Relaxed structures from a DFT study of As on Ga's site at the As core of the 90° Shockley partial in GaAs (F-43m)

They can include metastable forms and reference structures, such as a clean host or a free molecule. Learned potentials proposed many of the starting structures, and made any amorphous part.

The defect in the dipole's cell (As289Ga287), relaxed in r2SCAN:
576
Lattice="19.6274 -19.6999 0.0151 21.968 19.6999 -0.0305 0 0 16.0337" pbc="T T T"
Ga 22.723 -15.996 0.01
As 15.679 -13.53 0.01
As 22.623 -13.539 0.007
Ga 18.001 -12.709 0.011
As 10.98 -10.249 0.021
As 17.967 -10.25 0.008
Ga 20.287 -9.434 0.006
As 20.313 -6.976 0.008
As 27.204 -6.989 0.004
Ga 22.627 -6.152 0.006
Ga 8.596 -6.113 0.016
As 8.503 -3.657 0.016
As 22.758 -3.691 0.001
As 29.563 -3.748 0.021
Ga 3.811 -2.864 0.014
Ga 18.189 -2.868 -0.001
Ga 25.074 -2.855 -0.002
As 18.534 -0.424 -0.001
Ga 1.106 0.417 0.021
As 35.444 2.827 0.003
As 21.142 2.872 -0.005
Ga 16.641 3.749 -0.001
Ga 23.472 3.71 -0.007
Ga 37.756 3.712 -0.013
As 30.602 6.107 0.029
As 16.712 6.184 0.006
As 23.583 6.165 -0.003
Ga 12.149 6.956 -0.011
Ga 19.005 6.991 -0.002
Ga 25.912 6.979 0.001
Ga 32.938 6.962 -0.001
As 12.148 9.381 0.007
As 19.025 9.437 0.004
As 25.948 9.44 -0.002
Ga 14.437 10.198 0.034
Ga 21.321 10.266 -0.006
Ga 28.273 10.264 0.01
As 21.284 12.721 -0.01
As 28.248 12.728 -0.007
Ga 16.718 13.461 0.008
Ga 23.585 13.546 -0.013
As 23.473 16.001 -0.022
Ga 18.849 16.8 -0.02
Ga 29.507 -6.201 0.092
As 3.447 -0.414 0.077
Ga 7.908 0.398 0.057
Ga 30.585 3.622 0.083
As 14.445 12.637 0.098
Ga 31.872 -3.015 0.217
Ga 13.888 0.616 0.268
As 32.429 -0.626 0.722
Ga 11.643 0.607 1.302
As 34.723 -0.616 1.741
Ga 12.177 -6.047 1.941
As 12.24 -3.566 1.85
As 28.787 -0.467 1.945
Ga 24.322 0.431 1.933
As 10.97 2.929 1.894
Ga 8.705 7.008 1.944
As 16.981 -16.815 2.011
Ga 19.287 -15.984 2.015
As 19.17 -13.532 2.012
As 26.046 -13.507 1.988
Ga 14.471 -12.742 2.015
Ga 21.476 -12.715 2.009
As 14.465 -10.261 2.008
As 21.438 -10.26 2.006
As 28.307 -10.259 1.989
Ga 30.619 -9.518 2.007
Ga 9.817 -9.385 2.029
Ga 16.799 -9.432 2.014
Ga 23.739 -9.433 2.007
As 30.615 -7.091 2.045
As 16.834 -6.965 2.019
As 23.763 -6.98 2.004
As 9.828 -6.894 2.015
Ga 19.168 -6.151 2.012
Ga 26.066 -6.173 2
As 5.025 -3.667 2.026
As 19.302 -3.691 2.016
As 26.163 -3.715 1.997
Ga 35.107 -3.036 2.008
Ga 21.637 -2.855 2
Ga 28.465 -2.922 2.013
Ga 14.683 -2.809 1.977
As 21.968 -0.407 1.985
Ga 17.5 0.411 2.03
Ga 39.273 0.433 1.972
As 4.238 2.872 1.998
As 17.718 2.868 2.003
As 24.636 2.877 1.987
Ga 34.154 3.576 2.007
Ga 20.019 3.699 2.002
Ga 27.007 3.678 1.996
Ga 6.493 3.752 1.96
Ga 13.217 3.806 1.974
As 27.088 6.146 2
As 34.1 6.076 1.994
As 13.279 6.221 2.012
As 20.13 6.154 2.002
Ga 29.436 6.948 2.039
Ga 15.58 6.978 2.014
Ga 22.436 6.989 2.002
As 15.589 9.413 2.032
As 22.474 9.447 2.001
As 29.463 9.435 2.014
Ga 17.877 10.237 2.012
Ga 24.788 10.275 2
As 17.854 12.685 2.02
As 24.764 12.735 1.994
Ga 20.133 13.524 2.003
Ga 27.082 13.572 2
As 20.006 15.977 1.984
Ga 22.285 16.818 1.981
As 21.958 19.275 1.985
Ga 32.899 -6.306 2.124
Ga 7.346 -2.79 2.063
As 15.211 -0.401 2.058
Ga 4.648 0.424 2.065
As 31.707 2.774 2.135
As 32.855 -3.874 2.24
As 7.031 -0.337 2.202
Ga 31.033 0.399 2.449
As 11.756 -0.361 3.632
Ga 11.192 -2.749 3.912
As 38.076 -0.429 3.913
Ga 27.644 0.413 3.899
Ga 35.693 0.416 3.879
Ga 9.859 3.799 3.923
As 9.848 6.231 3.941
As 20.439 -16.823 4.017
Ga 22.732 -15.995 4.02
As 15.676 -13.542 4.014
As 22.619 -13.544 4.013
Ga 17.999 -12.718 4.014
Ga 24.91 -12.723 4.007
As 10.981 -10.259 4.026
As 17.969 -10.259 4.012
As 24.864 -10.276 4.007
Ga 27.159 -9.477 3.996
Ga 13.303 -9.385 4.004
Ga 20.288 -9.44 4.01
As 20.321 -6.983 4.008
As 27.154 -7.043 4.001
As 13.319 -6.897 3.982
Ga 29.465 -6.336 4.017
Ga 22.632 -6.152 4.003
Ga 15.674 -6.108 4.019
Ga 8.674 -5.998 4.027
As 29.456 -3.919 3.995
As 36.238 -3.769 4.032
As 22.755 -3.696 4
As 15.775 -3.642 4.029
As 8.7 -3.491 4.03
Ga 3.785 -2.875 4.019
Ga 25.068 -2.87 3.994
Ga 18.156 -2.847 4.016
As 3.444 -0.421 4.017
As 25.345 -0.417 3.971
Ga 1.127 0.422 3.995
Ga 14.056 0.388 4.047
Ga 20.868 0.424 4.022
As 28.147 2.836 4.022
As 14.29 2.858 3.959
As 21.154 2.874 4.003
As 35.415 2.858 3.995
As 7.574 2.997 3.989
Ga 16.583 3.678 4.003
Ga 23.485 3.708 3.994
Ga 37.754 3.701 3.977
As 16.687 6.133 4.015
As 23.596 6.169 4
Ga 32.94 6.948 4.007
Ga 12.14 7.008 4.006
Ga 18.985 6.958 4.008
Ga 25.925 6.995 4.001
As 12.133 9.435 4.014
As 19.017 9.41 4.01
As 25.97 9.464 4.001
Ga 14.442 10.19 4.041
Ga 21.313 10.25 4.007
Ga 28.302 10.305 4.01
As 21.286 12.706 4.004
As 28.308 12.789 3.999
Ga 16.697 13.48 4.022
Ga 23.583 13.534 3.999
As 23.457 15.988 3.987
Ga 18.852 16.818 3.981
As 18.521 -0.405 4.075
Ga 30.568 3.616 4.13
As 30.596 6.101 4.072
As 14.432 12.62 4.085
Ga 31.666 -3.045 4.24
Ga 8.071 0.608 4.288
As 31.154 -0.639 4.764
Ga 10.309 0.598 5.327
As 28.851 -0.613 5.756
As 34.776 -0.48 5.926
Ga 39.25 0.421 5.928
As 10.941 2.922 5.905
As 16.959 -16.824 6.015
Ga 19.272 -15.996 6.02
As 19.16 -13.541 6.021
As 26.044 -13.505 6.024
Ga 14.508 -12.7 6.018
Ga 21.469 -12.724 6.019
As 21.429 -10.268 6.016
As 28.309 -10.261 6
As 14.483 -10.233 6.005
Ga 30.611 -9.489 6.032
Ga 9.818 -9.389 6.03
Ga 16.814 -9.423 6.014
Ga 23.729 -9.444 6.007
As 30.609 -7.059 6.017
As 16.846 -6.964 6.007
As 23.745 -6.993 6.008
As 9.827 -6.899 6.029
Ga 19.176 -6.151 6.007
Ga 26.047 -6.201 5.999
Ga 12.173 -6.05 6.007
As 26.122 -3.753 6.005
As 5 -3.698 6.015
As 19.312 -3.696 6.006
As 12.228 -3.564 6.005
Ga 28.418 -3.015 5.971
Ga 21.645 -2.86 6.005
Ga 35.079 -2.944 6.017
Ga 7.307 -2.809 6.014
As 21.985 -0.414 6.015
Ga 24.302 0.444 5.994
As 4.234 2.877 6.013
As 17.698 2.863 6.013
As 24.619 2.888 6.007
Ga 13.234 3.702 5.969
Ga 20.014 3.687 6.006
Ga 26.974 3.708 5.998
Ga 34.233 3.692 6.037
Ga 6.499 3.755 6.018
As 20.126 6.146 6.012
As 13.263 6.15 5.989
As 27.077 6.167 6.012
As 34.154 6.155 6.01
Ga 8.71 6.999 5.962
Ga 15.558 6.953 6.018
Ga 22.436 6.977 6.006
Ga 29.421 6.977 6.048
As 15.579 9.395 6.04
As 22.472 9.435 6.009
As 29.457 9.453 6.022
Ga 17.873 10.218 6.013
Ga 24.786 10.26 6.006
As 17.854 12.664 6.008
As 24.756 12.718 6.003
Ga 20.128 13.53 6.001
Ga 27.07 13.549 5.999
As 20.007 15.988 5.99
Ga 22.289 16.827 5.99
As 21.975 19.287 5.964
Ga 32.904 -6.294 6.096
Ga 14.64 -2.782 6.057
As 6.75 -0.4 6.094
Ga 4.47 0.414 6.055
Ga 17.324 0.418 6.072
As 31.907 2.826 6.149
As 32.866 -3.86 6.17
As 14.932 -0.334 6.2
Ga 32.548 0.444 6.454
As 10.199 -0.387 7.637
Ga 10.815 -2.773 7.912
As 25.503 -0.413 7.934
Ga 27.896 0.432 7.888
Ga 35.929 0.391 7.882
Ga 9.873 3.77 7.925
As 20.43 -16.825 8.027
Ga 22.723 -15.997 8.026
As 15.679 -13.531 8.026
As 22.623 -13.539 8.023
Ga 18.001 -12.71 8.027
Ga 24.905 -12.681 8.015
As 17.967 -10.25 8.024
As 10.981 -10.249 8.038
As 24.875 -10.237 8.013
Ga 13.314 -9.413 8.014
Ga 20.286 -9.434 8.02
Ga 27.178 -9.438 7.999
As 20.308 -6.976 8.016
As 27.193 -6.989 8
As 13.353 -6.941 7.99
Ga 22.619 -6.152 8.007
Ga 29.489 -6.185 7.968
Ga 8.597 -6.113 8.034
Ga 15.702 -6.139 8.017
As 36.229 -3.796 8.004
As 8.503 -3.657 8.034
As 15.831 -3.684 8.012
As 22.755 -3.691 8.012
As 29.558 -3.733 8.011
Ga 3.81 -2.864 8.031
Ga 18.189 -2.868 8.016
Ga 25.07 -2.852 7.997
As 18.535 -0.424 8.018
As 38.225 -0.435 7.965
Ga 1.105 0.416 8.038
Ga 20.854 0.423 8
As 35.444 2.827 8.019
As 7.629 2.879 7.998
As 21.143 2.871 8.014
As 28.183 2.868 7.979
As 14.361 2.998 8.01
Ga 16.642 3.749 8.018
Ga 23.472 3.71 8.01
Ga 37.756 3.712 8.004
As 30.602 6.108 8.047
As 9.842 6.205 7.962
As 16.712 6.184 8.025
As 23.584 6.164 8.016
Ga 12.145 6.965 7.988
Ga 19.005 6.99 8.017
Ga 25.913 6.979 8.02
Ga 32.939 6.962 8.016
As 12.142 9.394 7.997
As 19.026 9.437 8.022
As 25.949 9.439 8.017
Ga 14.434 10.199 8.043
Ga 21.322 10.265 8.012
Ga 28.274 10.264 8.028
As 21.284 12.72 8.01
As 28.249 12.728 8.012
Ga 16.706 13.462 8.002
Ga 23.586 13.546 8.006
As 23.473 16.001 7.995
Ga 18.849 16.8 7.996
As 3.446 -0.414 8.094
Ga 7.908 0.398 8.074
Ga 30.586 3.623 8.1
As 14.427 12.639 8.078
Ga 31.87 -3.011 8.223
Ga 13.889 0.616 8.287
As 32.431 -0.627 8.732
Ga 11.644 0.609 9.32
As 34.725 -0.615 9.76
As 30.659 -7.105 9.86
As 12.241 -3.566 9.868
Ga 24.326 0.429 9.948
As 10.97 2.931 9.912
As 16.981 -16.816 10.028
Ga 19.286 -15.985 10.032
As 19.169 -13.533 10.028
As 26.046 -13.505 10.004
Ga 14.472 -12.742 10.032
Ga 21.475 -12.716 10.025
As 14.466 -10.26 10.026
As 21.437 -10.261 10.022
As 28.304 -10.252 10.002
Ga 30.619 -9.525 10.004
Ga 9.818 -9.386 10.046
Ga 16.801 -9.433 10.031
Ga 23.738 -9.435 10.02
As 16.838 -6.965 10.036
As 23.745 -6.983 10.006
As 9.829 -6.895 10.033
Ga 19.173 -6.152 10.028
Ga 26.037 -6.155 9.974
Ga 12.178 -6.048 9.96
As 5.025 -3.667 10.043
As 19.304 -3.692 10.032
As 26.147 -3.705 10.006
Ga 35.108 -3.033 10.024
Ga 21.639 -2.857 10.016
Ga 28.443 -2.913 9.991
Ga 14.684 -2.809 9.995
As 28.79 -0.462 9.954
As 21.972 -0.409 10.001
Ga 17.501 0.41 10.048
Ga 39.272 0.432 9.988
As 4.238 2.873 10.015
As 17.718 2.868 10.021
As 24.637 2.876 10.004
Ga 34.154 3.575 10.024
Ga 20.02 3.699 10.021
Ga 27.009 3.671 10.016
Ga 6.493 3.754 9.976
Ga 13.213 3.818 9.988
As 27.089 6.141 10.018
As 34.101 6.076 10.011
As 13.271 6.238 10.022
As 20.129 6.154 10.021
Ga 8.704 7.012 9.962
Ga 15.575 6.982 10.029
Ga 22.436 6.989 10.02
As 15.583 9.418 10.046
As 22.474 9.446 10.019
As 29.464 9.434 10.031
Ga 17.872 10.24 10.027
Ga 24.788 10.274 10.019
As 17.834 12.687 10.027
As 24.763 12.734 10.013
Ga 20.118 13.524 10.016
Ga 27.081 13.572 10.018
As 20.004 15.977 10.001
Ga 22.284 16.817 9.997
As 21.957 19.274 10.001
Ga 32.914 -6.301 10.117
Ga 7.346 -2.79 10.08
As 15.212 -0.4 10.077
Ga 4.648 0.424 10.081
Ga 29.437 6.947 10.058
As 32.853 -3.873 10.246
As 7.031 -0.337 10.219
As 31.707 2.772 10.153
Ga 31.039 0.395 10.461
As 11.755 -0.36 11.649
Ga 11.192 -2.749 11.929
As 38.078 -0.43 11.932
Ga 27.653 0.397 11.925
Ga 35.696 0.414 11.896
Ga 9.859 3.803 11.94
As 20.439 -16.824 12.034
Ga 22.731 -15.995 12.037
As 15.676 -13.542 12.031
As 22.617 -13.545 12.03
Ga 18 -12.718 12.031
Ga 24.909 -12.724 12.024
As 10.981 -10.26 12.043
As 17.971 -10.259 12.029
As 24.863 -10.276 12.024
Ga 27.159 -9.479 12.012
Ga 13.304 -9.385 12.021
Ga 20.29 -9.441 12.027
As 20.325 -6.983 12.026
As 27.044 -7.038 12.002
As 13.322 -6.897 11.999
As 29.491 -6.364 12.027
Ga 22.639 -6.155 12.022
Ga 15.678 -6.108 12.037
Ga 8.674 -5.998 12.044
As 29.435 -3.867 11.996
As 36.235 -3.769 12.048
As 22.755 -3.699 12.018
As 15.777 -3.643 12.046
As 8.7 -3.491 12.047
Ga 3.784 -2.875 12.035
Ga 25.064 -2.867 12.014
Ga 18.159 -2.848 12.033
As 3.443 -0.421 12.034
As 25.348 -0.418 11.99
Ga 1.126 0.422 12.011
Ga 20.871 0.421 12.039
As 28.149 2.824 12.042
As 14.287 2.867 11.973
As 21.155 2.872 12.02
As 35.415 2.857 12.012
As 7.575 3 12.006
Ga 16.581 3.682 12.019
Ga 23.486 3.705 12.013
Ga 37.754 3.7 11.994
As 16.683 6.137 12.03
As 9.846 6.236 11.958
As 23.597 6.166 12.018
Ga 32.94 6.947 12.025
Ga 12.135 7.025 12.021
Ga 18.981 6.96 12.024
Ga 25.926 6.991 12.018
As 19.013 9.413 12.025
As 12.124 9.457 12.031
As 25.971 9.461 12.018
Ga 21.309 10.251 12.023
Ga 28.302 10.304 12.027
As 21.275 12.707 12.018
As 28.308 12.788 12.016
Ga 16.683 13.48 12.037
Ga 23.575 13.534 12.014
As 23.456 15.988 12.004
Ga 18.851 16.818 11.998
As 18.523 -0.406 12.092
Ga 14.054 0.394 12.063
Ga 30.567 3.611 12.148
As 30.597 6.098 12.089
Ga 14.439 10.194 12.057
As 14.413 12.624 12.102
Ga 31.682 -3.057 12.256
Ga 8.07 0.61 12.305
As 31.169 -0.652 12.769
Ga 10.309 0.6 13.343
As 28.861 -0.635 13.783
As 34.78 -0.481 13.943
Ga 39.251 0.42 13.946
As 10.941 2.924 13.921
As 16.959 -16.824 14.033
Ga 19.272 -15.996 14.037
As 19.16 -13.541 14.038
As 26.046 -13.502 14.042
Ga 14.508 -12.701 14.035
Ga 21.469 -12.724 14.037
As 21.429 -10.268 14.035
As 28.311 -10.25 14.02
As 14.484 -10.234 14.022
Ga 9.818 -9.39 14.046
Ga 16.815 -9.424 14.031
Ga 23.731 -9.446 14.028
As 16.851 -6.964 14.025
As 23.742 -6.997 14.037
As 9.828 -6.899 14.045
Ga 19.184 -6.152 14.028
Ga 12.174 -6.05 14.023
As 5 -3.697 14.031
As 19.314 -3.697 14.024
As 26.114 -3.75 14.028
As 12.228 -3.564 14.021
Ga 28.413 -3.035 14.02
Ga 21.648 -2.863 14.025
Ga 35.079 -2.945 14.035
Ga 7.306 -2.809 14.03
As 21.987 -0.417 14.033
Ga 24.304 0.441 14.015
As 4.234 2.878 14.03
As 17.696 2.864 14.028
As 24.62 2.885 14.025
Ga 13.232 3.712 13.985
Ga 20.013 3.687 14.021
Ga 26.976 3.701 14.018
Ga 6.5 3.756 14.035
As 20.124 6.147 14.026
As 13.257 6.161 14.007
As 27.078 6.162 14.029
As 34.153 6.152 14.028
Ga 8.71 7.007 13.979
Ga 15.555 6.956 14.035
Ga 22.434 6.977 14.021
As 22.47 9.435 14.024
As 29.457 9.452 14.039
Ga 17.869 10.22 14.03
Ga 24.784 10.26 14.021
As 17.842 12.666 14.027
As 24.753 12.718 14.016
Ga 20.118 13.529 14.018
Ga 27.068 13.549 14.013
As 20.005 15.987 14.007
Ga 22.288 16.827 14.006
As 21.976 19.286 13.982
Ga 30.624 -9.507 14.08
Ga 26.039 -6.189 14.051
Ga 14.64 -2.781 14.072
As 6.75 -0.4 14.11
Ga 4.47 0.415 14.071
Ga 17.324 0.419 14.088
Ga 34.232 3.689 14.053
Ga 29.421 6.975 14.065
As 15.575 9.399 14.057
As 30.685 -7.1 14.243
Ga 32.94 -6.299 14.153
As 32.867 -3.865 14.195
As 14.932 -0.332 14.214
As 31.905 2.82 14.166
Ga 32.55 0.437 14.471
As 10.198 -0.387 15.652
Ga 10.814 -2.773 15.928
Ga 27.896 0.423 15.907
Ga 35.931 0.392 15.899
Ga 9.872 3.77 15.941
As 20.431 -16.825 16.043
Ga 24.906 -12.68 16.034
As 24.877 -10.236 16.034
Ga 13.314 -9.413 16.031
Ga 27.181 -9.437 16.025
As 13.353 -6.941 16.006
Ga 15.701 -6.139 16.033
As 36.23 -3.797 16.023
As 15.83 -3.684 16.027
As 25.501 -0.416 15.958
As 38.227 -0.435 15.983
Ga 20.853 0.423 16.016
As 7.63 2.878 16.015
As 28.183 2.863 16
As 14.36 2.998 16.023
As 9.842 6.205 15.978
